Relaxed surfaces of In2Te2S (Cc)

Miller indices refer to the conventional cell with roughly a = 7.3 Å, b = 12.7 Å, c = 7.3 Å, beta = 109.5°. A slab's termination, or an adsorbate's site, needn't be the most stable one. Unless it was free, the lattice is the bulk crystal's, which may come from another functional.

A (010) slab (8 In, 4 S and 8 Te atoms), relaxed in r2SCAN+rVV10:
20
Lattice="7.3717 0 0 -2.5535 7.0755 0 0 0 25.0989" pbc="T T F"
Te 3.804 2.786 6.926
S -1.219 6.071 7.485
In 3.333 0.285 7.809
Te -0.096 2.798 8.938
In 0.16 0.043 9.361
In 2.628 3.491 9.351
Te 2.36 6.262 9.847
In 5.868 3.432 11.325
S 3.624 2.534 11.363
Te -1.039 6.216 11.678
Te 0.238 2.678 13.421
S 2.348 6.072 13.735
In 4.591 6.97 13.774
Te 3.636 2.725 15.252
In -1.116 3.581 15.738
In 1.352 7.029 15.748
Te -1.373 6.335 16.161
In 2.056 3.823 17.29
S 0.058 2.533 17.613
Te 2.528 6.324 18.173

A (110) slab (12 In, 6 S and 12 Te atoms), relaxed in r2SCAN+rVV10 with the first 16 atoms held:
30
Lattice="7.3139 0 0 -1.2868 7.4113 0 0 0 32.3256" pbc="T T F"
In 4.344 0.782 11.891
Te 5.742 7.349 12.096
Te 4.766 3.362 12.998
In 2.056 4.154 13.249
Te 1.693 6.843 13.996
S 0.926 2.634 14.766
S 5.691 6.009 15.827
In 3.48 6.948 16.171
Te 4.87 2.308 16.659
In 2.099 2.94 16.857
In -0.542 6.299 17.969
Te 2.143 5.454 18.175
Te 1.167 1.467 19.077
In 5.771 2.259 19.327
Te 5.408 4.949 20.075
S 4.641 0.739 20.845
Te 6.866 1.49 7.513
In 3.997 6.984 8.545
S 4.489 4.652 8.704
S 3.21 0.431 9.737
In 0.838 1.448 9.951
Te 1.153 4.179 10.524
In 5.724 4.794 10.803
S 1.918 3.918 21.79
In -0.089 5.229 22.299
Te 1.317 0.485 22.843
In 5.904 0.982 22.936
In 3.434 4.799 23.393
Te 5.799 3.572 24.16
Te 3.184 7.011 24.905

A (110) slab (12 In, 6 S and 12 Te atoms), relaxed in r2SCAN+rVV10 with the first 16 atoms held:
30
Lattice="7.3139 0 0 -1.2868 7.4113 0 0 0 32.3256" pbc="T T F"
In 4.344 0.782 11.891
Te 5.742 7.349 12.096
Te 4.766 3.362 12.998
In 2.056 4.154 13.249
Te 1.693 6.843 13.996
S 0.926 2.634 14.766
S 5.691 6.009 15.827
In 3.48 6.948 16.171
Te 4.87 2.308 16.659
In 2.099 2.94 16.857
In -0.542 6.299 17.969
Te 2.143 5.454 18.175
Te 1.167 1.467 19.077
In 5.771 2.259 19.327
Te 5.408 4.949 20.075
S 4.641 0.739 20.845
Te 6.912 1.487 7.49
In 4.077 7.004 8.611
S 4.491 4.65 8.715
S 3.247 0.479 9.722
In 0.864 1.462 9.943
Te 1.162 4.202 10.53
In 5.731 4.785 10.806
S 1.923 3.917 21.793
In -0.088 5.224 22.296
Te 1.32 0.484 22.831
In 5.907 0.983 22.933
In 3.439 4.798 23.396
Te 5.806 3.571 24.163
Te 3.187 7.014 24.905

A (021) slab (12 In, 6 S and 12 Te atoms), relaxed in r2SCAN+rVV10 with the first 10 atoms held:
30
Lattice="7.3717 0 0 1.1323 9.4853 0 0 0 28.0143" pbc="T T F"
Te 3.579 4.47 11.882
In 6.246 4.686 12.763
S 2.356 8.03 12.829
S 7.318 2.653 13.54
In 4.592 8.676 13.478
In 2.183 3.37 14.109
Te 5.988 6.588 14.823
In 1.283 7.487 14.938
Te 3.923 1.419 15.175
Te 2.646 5.308 16.132
Te 7.328 8.351 6.929
S 4.903 2.83 8.137
In 2.187 8.529 8.415
S 3.761 6.763 8.533
In 6.974 3.288 9.199
In 5.916 7.654 9.207
Te 1.204 1.229 10.187
In 3.851 2.212 10.268
Te 7.643 5.664 10.411
Te 6.311 9.461 11.349
Te 7.272 0.182 16.642
S 6.085 3.984 17.335
In 2.543 0.356 17.516
S 4.9 7.845 18.06
In 0.906 4.551 18.273
In 7.087 8.479 18.996
In 5.115 2.768 19.132
Te 2.369 2.382 19.48
Te 1.121 6.456 20.198
Te 6.277 1.062 20.852

A (130) slab (12 In, 6 S and 12 Te atoms), relaxed in r2SCAN+rVV10 with the first 14 atoms held:
30
Lattice="7.5222 0 0 3.7537 12.1691 0 0 0 25.6522" pbc="T T F"
In 7.495 10.462 10.77
S 8.7 5.796 11.056
Te 7.509 1.491 11.283
Te 10.207 10 11.366
In 1.279 3.76 12.355
In 2.482 7.372 12.362
Te 5.194 6.63 12.496
S 6.191 10.893 12.77
Te 3.748 2.465 12.886
In 6.291 8.803 13.978
In 4.992 4.535 14.369
S 9.952 12.039 14.656
Te 8.761 7.734 14.883
Te 7.704 4.073 14.966
Te 8.674 3.968 7.424
S 3.815 11.745 7.559
In 1.152 1.507 8.712
Te 6.645 8.486 8.779
Te 3.836 0.466 8.885
In 4.275 9.946 9.038
In 7.014 5.44 9.078
S 4.747 4.695 9.323
In 5.02 2.543 10.406
In 10.514 9.904 15.434
In 7.573 1.379 16.124
S 3.546 4.794 16.279
Te 2.558 0.342 16.547
Te 5.141 8.732 16.508
In 4.006 2.543 17.106
Te 6.32 2.12 18.465
